Relaxed point defects in NbBeCo (Imma)

Each is one defect in a periodic cell, named by the atoms that it adds and removes. Nearby atoms may have rearranged, and its site needn't be the most stable one. Unless it was free, the lattice is the bulk crystal's, which may come from another functional.

One Nb vacancy (Be24Co24Nb23), relaxed in PBEsol:
71
Lattice="9.5223 0 0 -2.3806 2.2962 -9.5686 -4.7612 9.1846 0" pbc="T T T"
Be -4.718 9.167 -9.555
Be -0.023 11.478 -9.563
Be -4.759 6.891 -9.543
Be 0.002 6.879 -9.549
Be 0 9.177 -9.536
Nb 2.39 3.462 -8.764
Nb -2.375 8.009 -8.822
Nb 2.331 8.01 -8.804
Co -2.419 3.495 -8.604
Co -3.568 5.728 -7.964
Co -1.21 5.711 -7.971
Co 1.184 5.714 -7.965
Co 3.568 5.718 -7.971
Co -1.202 10.326 -7.958
Co 1.256 10.328 -7.975
Co -3.65 10.335 -7.922
Nb -0.144 3.381 -7.308
Nb 4.902 3.442 -7.243
Nb -4.728 8.031 -7.155
Nb -0.023 8.014 -7.134
Be 2.388 2.301 -6.362
Be 7.121 2.307 -6.401
Be -2.378 4.548 -6.421
Be 2.371 4.576 -6.364
Be -2.391 6.888 -6.377
Be 2.381 6.885 -6.387
Be -2.38 9.173 -6.365
Be 2.345 9.151 -6.358
Nb 0.001 5.642 -5.605
Nb 4.733 5.717 -5.587
Nb -0.016 10.36 -5.601
Nb -4.682 10.371 -5.535
Co -1.209 3.411 -4.791
Co 1.179 3.424 -4.782
Co 3.563 3.436 -4.767
Co 5.944 3.454 -4.794
Co -3.586 8.028 -4.764
Co -1.188 8.02 -4.776
Co 1.177 8.011 -4.769
Co 3.569 8.059 -4.782
Nb 7.129 1.123 -3.993
Nb -2.39 5.736 -4.009
Nb 2.36 5.777 -3.997
Nb 2.4 1.114 -3.911
Be 0.008 2.282 -3.159
Be 4.791 2.312 -3.196
Be 0 4.553 -3.151
Be 4.771 4.608 -3.174
Be -0.006 6.861 -3.187
Be -4.748 9.175 -3.15
Be 0.013 9.163 -3.194
Be 4.762 6.903 -3.139
Nb 2.382 3.504 -2.395
Nb 7.181 3.487 -2.382
Nb -2.393 7.955 -2.336
Nb 2.427 7.999 -2.346
Co 5.967 1.14 -1.612
Co 8.333 1.118 -1.569
Co 3.589 1.161 -1.635
Co -1.17 5.703 -1.588
Co 1.185 5.719 -1.576
Co 3.593 5.77 -1.568
Co 1.214 1.146 -1.532
Co 5.947 5.769 -1.546
Nb 4.78 3.432 -0.799
Nb 0.02 8.052 -0.776
Nb 0.021 3.249 -0.683
Nb 4.785 8.25 -0.595
Be -2.285 9.184 -0.061
Be 2.426 2.301 -0.025
Be 7.13 2.295 -0.02

One Co vacancy (Be24Co23Nb24), relaxed in PBEsol:
71
Lattice="9.5223 0 0 -2.3806 2.2962 -9.5686 -4.7612 9.1846 0" pbc="T T T"
Be 4.781 2.306 -9.56
Be 4.767 4.59 -9.562
Be -4.745 11.466 -9.567
Nb 2.411 3.434 -8.795
Nb -2.41 8.009 -8.778
Nb 2.361 8.061 -8.783
Nb -2.397 3.457 -8.737
Co -1.203 5.725 -7.964
Co 1.181 5.73 -7.974
Co 3.565 5.743 -7.974
Co -3.581 5.761 -7.996
Co -3.574 10.342 -7.967
Co -1.19 10.329 -7.979
Co 1.185 10.313 -7.985
Co -5.959 10.351 -7.956
Nb 0.068 3.445 -7.194
Nb -0.022 8.003 -7.17
Nb -4.788 8.071 -7.169
Nb 4.773 3.442 -7.138
Be 2.392 2.289 -6.374
Be 7.112 2.288 -6.394
Be -2.416 4.607 -6.394
Be 2.39 4.596 -6.378
Be -2.383 6.876 -6.37
Be 2.368 6.893 -6.386
Be -2.388 9.18 -6.383
Be 2.379 9.196 -6.369
Nb 0.032 5.741 -5.589
Nb 4.747 5.759 -5.616
Nb -4.725 10.331 -5.586
Nb -0.01 10.314 -5.61
Co 1.109 3.443 -4.832
Co 3.571 3.444 -4.784
Co -3.571 8.037 -4.784
Co 1.19 8.037 -4.784
Co 3.57 8.022 -4.783
Co -1.19 8.051 -4.785
Co 6.032 3.446 -4.737
Nb 2.395 1.129 -3.952
Nb 7.11 1.148 -3.98
Nb -2.417 5.742 -3.983
Nb 2.39 5.759 -3.959
Be 0.036 2.281 -3.174
Be 4.752 2.293 -3.19
Be 0.029 4.601 -3.175
Be 4.749 4.6 -3.194
Be 0.001 6.877 -3.2
Be 4.769 6.893 -3.185
Be -4.759 9.197 -3.199
Be 0.013 9.181 -3.183
Nb 2.369 3.446 -2.431
Nb 7.073 3.444 -2.374
Nb -2.353 8.002 -2.4
Nb 2.402 8.07 -2.399
Co 1.201 1.127 -1.573
Co 3.577 1.146 -1.594
Co 5.96 1.158 -1.594
Co 8.344 1.164 -1.604
Co -1.182 5.722 -1.612
Co 3.571 5.744 -1.589
Co 5.955 5.731 -1.602
Co 1.196 5.76 -1.584
Nb 0.017 3.432 -0.832
Nb 4.73 3.454 -0.773
Nb 0.02 8.012 -0.785
Nb 4.791 8.064 -0.791
Be 2.375 2.298 -0.007
Be 2.361 4.582 -0.009
Be 7.125 4.608 -0.001
Be -2.381 6.888 0
Be 2.381 6.888 0

One Be vacancy (Be23Co24Nb24), relaxed in PBEsol:
71
Lattice="9.5223 0 0 -2.3806 2.2962 -9.5686 -4.7612 9.1846 0" pbc="T T T"
Be 4.762 2.303 -9.559
Be -0.004 4.585 -9.567
Be 4.767 4.574 -9.555
Be -4.764 9.187 -9.562
Be -4.76 11.473 -9.565
Nb 2.383 3.433 -8.803
Nb -2.382 8.03 -8.795
Nb 2.384 8.084 -8.785
Nb -2.382 3.333 -8.668
Co -3.564 5.723 -7.965
Co -1.195 5.722 -7.965
Co 1.192 5.733 -7.977
Co 3.567 5.735 -7.978
Co -3.574 10.33 -7.967
Co -1.187 10.325 -7.968
Co -5.956 10.339 -7.947
Co 1.193 10.331 -7.95
Nb 4.703 3.47 -7.153
Nb -4.759 8 -7.187
Nb -0.002 7.997 -7.193
Nb 0.058 3.47 -7.149
Be 2.381 2.296 -6.379
Be -2.381 4.622 -6.365
Be 2.381 4.602 -6.375
Be -2.38 6.892 -6.369
Be 2.38 6.885 -6.39
Be -2.381 9.175 -6.383
Be 2.381 9.155 -6.393
Nb 0.002 5.779 -5.565
Nb 4.759 5.777 -5.571
Nb -4.703 10.306 -5.606
Nb -0.058 10.307 -5.609
Co -1.193 3.446 -4.808
Co 3.574 3.447 -4.791
Co 5.956 3.438 -4.811
Co 1.187 3.452 -4.79
Co -3.567 8.042 -4.78
Co -1.192 8.044 -4.781
Co 1.195 8.055 -4.793
Co 3.564 8.054 -4.793
Nb 7.143 1.259 -4.09
Nb 2.378 1.16 -3.955
Nb -2.384 5.693 -3.973
Nb 2.382 5.747 -3.963
Be 0 2.289 -3.199
Be 4.76 2.304 -3.193
Be -0.002 4.574 -3.179
Be 4.764 4.59 -3.196
Be 0.002 6.893 -3.182
Be 4.761 6.895 -3.189
Be -4.767 9.203 -3.203
Be 0.004 9.192 -3.191
Nb 7.144 3.415 -2.359
Nb 2.375 3.451 -2.4
Nb -2.361 8.011 -2.41
Nb 2.365 8.101 -2.434
Co 1.186 1.14 -1.569
Co 3.571 1.148 -1.595
Co 8.332 1.148 -1.595
Co 5.956 1.156 -1.621
Co -1.188 5.725 -1.599
Co 1.19 5.74 -1.595
Co 5.951 5.74 -1.595
Co 3.568 5.756 -1.59
Nb 0.016 3.379 -0.755
Nb 4.742 3.469 -0.779
Nb 0.006 8.029 -0.79
Nb 4.759 8.066 -0.831
Be 2.379 4.587 -0.008
Be 7.142 4.586 -0.001
Be 2.383 6.907 -0.011
